Relaxed structures from a DFT study of these cases:
- interstitial H in HfC (Fm-3m)
- a neutral C vacancy in HfC (Fm-3m)
- H trapped at a vacancy of C in HfC (Fm-3m)
- a neutral Hf vacancy in HfC (Fm-3m); reconstructed, with host C displaced off the lattice sites
- H trapped at a vacancy of Hf in HfC (Fm-3m)
- H migration by the interstitial mechanism in HfC (Fm-3m)

They can include metastable forms, forms that only their symmetry keeps from distorting, and reference structures, such as a clean host or a free molecule. Many lattices were held, and may come from another functional. Learned potentials proposed many of the starting structures, and made any amorphous part.

A supercell (64 C and 63 Hf atoms), relaxed in r2SCAN:
127
Lattice="0 9.2662 9.2662 9.2662 0 9.2662 9.2662 9.2662 0" pbc="T T T"
Hf 2.289 2.29 0.015
C 2.296 2.297 2.303
Hf 4.652 2.331 2.321
C 4.634 4.635 2.322
Hf 6.944 4.626 2.323
Hf 4.625 6.945 2.323
C 6.96 6.962 2.311
Hf 4.627 0.005 4.623
Hf 2.312 2.314 4.627
C 4.634 2.319 4.633
Hf 6.957 2.32 4.644
Hf 0.004 4.628 4.623
C 2.318 4.635 4.632
Hf 4.634 4.636 4.637
C 6.953 4.634 4.637
Hf 2.319 6.959 4.644
C 4.633 6.954 4.637
Hf 6.958 6.959 4.629
C 9.265 6.964 4.612
Hf 11.574 6.963 4.623
C 6.963 9.266 4.612
C 11.579 9.269 4.628
Hf 6.961 11.575 4.623
C 9.267 11.58 4.628
Hf 9.267 4.627 4.651
Hf 4.626 9.268 4.651
Hf 9.269 9.271 4.714
C 9.266 4.638 6.949
Hf 11.583 4.638 6.95
C 11.579 6.949 6.947
C 6.951 6.953 6.949
C 4.637 9.267 6.949
C 9.271 9.273 6.93
Hf 16.17 9.26 6.91
Hf 4.637 11.584 6.95
C 6.948 11.58 6.947
Hf 4.64 2.323 6.955
C 6.953 2.31 6.958
Hf 9.261 2.322 7.019
Hf 2.322 4.641 6.955
C 4.636 4.637 6.954
Hf 6.952 4.641 6.951
Hf 9.269 6.95 6.955
C 2.309 6.954 6.958
Hf 4.64 6.954 6.951
Hf 2.321 9.261 7.019
Hf 6.949 9.27 6.955
Hf 11.588 9.273 6.951
C 13.905 9.269 6.959
Hf 9.271 11.589 6.951
C 11.584 11.586 6.953
C 9.268 13.906 6.959
C 16.573 9.181 9.221
Hf 13.862 9.264 9.247
Hf 9.263 13.864 9.247
C 9.179 16.574 9.221
Hf 7.014 2.336 9.271
C 9.262 2.445 9.29
Hf 4.645 4.646 9.267
C 6.946 4.639 9.266
Hf 13.876 4.611 9.265
Hf 9.274 4.67 9.26
C 11.598 4.651 9.267
C 4.638 6.947 9.266
Hf 2.334 7.015 9.271
Hf 6.954 6.956 9.267
C 9.271 6.972 9.27
Hf 11.582 6.952 9.266
C 13.906 6.963 9.267
C 2.444 9.263 9.29
Hf 4.669 9.275 9.26
C 6.97 9.273 9.27
Hf 9.275 9.276 9.276
C 11.611 9.272 9.271
C 4.65 11.599 9.267
Hf 6.951 11.583 9.266
C 9.271 11.613 9.271
Hf 11.592 11.594 9.268
C 13.917 11.566 9.265
C 6.961 13.907 9.267
C 11.565 13.918 9.265
Hf 9.278 2.413 11.547
Hf 2.412 9.279 11.547
C 9.271 4.629 11.596
Hf 6.945 4.652 11.584
Hf 11.596 4.653 11.587
Hf 4.651 6.947 11.584
C 6.949 6.95 11.581
Hf 9.272 6.957 11.581
C 11.586 6.956 11.586
C 4.627 9.272 11.596
Hf 6.956 9.273 11.581
C 9.274 9.276 11.608
Hf 11.58 9.272 11.589
C 13.953 9.267 11.569
Hf 16.156 9.257 11.584
C 6.955 11.588 11.586
Hf 9.271 11.581 11.589
C 11.585 11.586 11.585
Hf 13.902 11.585 11.573
C 16.243 11.55 11.56
Hf 11.583 13.903 11.573
C 13.9 13.901 11.581
C 9.265 13.954 11.569
Hf 9.256 16.158 11.584
C 11.549 16.244 11.56
C 9.268 6.965 13.916
C 6.963 9.27 13.916
Hf 9.259 9.261 13.86
C 11.567 9.267 13.924
C 9.266 11.569 13.924
Hf 11.571 11.572 13.917
C 13.897 11.579 13.899
C 11.577 13.898 13.899
Hf 13.89 13.891 13.892
C 16.215 13.893 13.89
C 13.892 16.216 13.89
Hf 16.209 16.21 13.899
C 11.556 11.558 16.238
C 13.888 13.889 16.212
Hf 16.208 13.894 16.204
Hf 13.892 16.209 16.204
C 16.182 16.183 16.187
Hf 18.525 16.172 16.177
C 9.184 9.185 16.623
C 17.879 17.88 17.916
Hf 16.155 16.157 18.527

A supercell (64 C, 1 H and 63 Hf atoms), relaxed in r2SCAN:
128
Lattice="0 9.2662 9.2662 9.2662 0 9.2662 9.2662 9.2662 0" pbc="T T T"
C 2.274 2.282 2.303
C 4.633 4.632 2.312
C 6.983 6.989 2.305
H 9.248 9.274 2.573
C 4.63 2.316 4.626
C 2.313 4.633 4.631
Hf 4.63 4.637 4.628
C 6.947 4.635 4.628
Hf 2.319 6.947 4.628
C 4.632 6.951 4.632
Hf 6.959 6.952 4.627
C 9.269 6.962 4.625
Hf 11.577 6.953 4.63
C 6.966 9.268 4.614
C 11.569 9.263 4.623
Hf 6.945 11.587 4.643
C 9.262 11.562 4.614
Hf 11.581 11.573 4.628
Hf 0.002 4.659 4.66
Hf 4.606 9.264 4.662
Hf 9.273 9.262 4.735
Hf 4.625 2.317 6.934
C 6.942 2.324 6.946
Hf 2.314 4.634 6.946
C 4.622 4.643 6.945
Hf 6.947 4.64 6.933
Hf 9.27 6.939 6.948
Hf 4.631 6.952 6.946
C 6.952 6.95 6.947
C 4.648 9.264 6.939
C 9.273 9.259 6.939
Hf 11.593 9.261 6.949
C 11.581 11.58 6.945
Hf 6.952 13.896 6.949
C 9.267 13.885 6.939
C 9.263 4.614 6.967
Hf 11.573 4.615 6.961
C 11.587 6.945 6.954
C 2.301 6.965 6.963
Hf 13.914 6.956 6.961
Hf 6.943 9.265 6.959
C 13.92 9.269 6.966
Hf 4.634 11.579 6.95
C 6.947 11.585 6.953
Hf 9.268 11.589 6.958
C 9.152 1.988 9.32
C 6.953 4.648 9.268
C 11.558 4.61 9.267
Hf 4.583 4.682 9.263
Hf 9.26 4.689 9.255
C 4.646 6.942 9.265
C 9.269 6.919 9.265
Hf 11.592 6.938 9.263
Hf 6.946 6.963 9.264
C 13.922 6.975 9.268
C 2.432 9.267 9.296
Hf 4.659 9.26 9.253
C 6.965 9.264 9.264
Hf 9.271 9.261 9.267
C 11.612 9.263 9.264
Hf 13.841 9.27 9.254
C 16.547 9.38 9.318
C 17.663 10.136 9.29
Hf 2.352 11.504 9.276
C 4.627 11.587 9.265
Hf 6.951 11.58 9.263
C 9.266 11.567 9.263
Hf 11.568 11.585 9.263
C 13.883 11.578 9.267
Hf 16.057 11.74 9.272
Hf 4.642 13.888 9.264
C 6.945 13.905 9.267
Hf 9.271 13.872 9.252
C 11.59 13.886 9.266
C 9.266 16.104 9.294
Hf 7.026 16.178 9.273
Hf 11.538 16.259 9.275
Hf 9.248 2.419 11.642
C 9.261 4.587 11.571
Hf 11.588 4.63 11.572
Hf 4.646 6.943 11.587
C 6.948 6.95 11.585
C 11.588 6.942 11.577
Hf 13.901 6.944 11.571
Hf 9.271 6.957 11.586
Hf 2.434 9.259 11.553
C 4.625 9.265 11.592
Hf 6.957 9.264 11.578
C 9.274 9.258 11.565
Hf 11.573 9.26 11.587
C 13.945 9.27 11.571
Hf 16.112 9.285 11.642
Hf 4.653 11.588 11.585
C 6.946 11.586 11.581
Hf 9.265 11.573 11.578
C 11.581 11.583 11.586
Hf 13.873 11.597 11.601
C 16.208 11.589 11.605
Hf 6.942 13.879 11.582
C 9.265 13.907 11.592
Hf 11.587 13.884 11.586
C 13.887 13.909 11.591
Hf 16.199 13.923 11.602
Hf 9.272 16.099 11.552
C 11.555 16.242 11.576
Hf 6.952 6.947 13.897
C 9.27 6.933 13.884
Hf 4.649 9.263 13.9
C 6.944 9.264 13.894
Hf 9.269 9.258 13.867
C 11.598 9.262 13.883
Hf 6.943 11.586 13.888
C 9.266 11.588 13.892
Hf 11.582 11.578 13.897
C 13.888 11.585 13.909
Hf 9.266 13.88 13.899
C 11.577 13.895 13.904
Hf 13.892 13.904 13.912
C 16.211 13.908 13.91
C 13.902 16.219 13.905
C 9.269 9.265 16.075
Hf 9.271 6.983 16.241
Hf 7.004 9.273 16.16
Hf 11.543 9.258 16.242
Hf 9.255 11.522 16.161
C 11.555 11.561 16.236
C 13.899 13.9 16.224
C 16.239 16.243 16.239
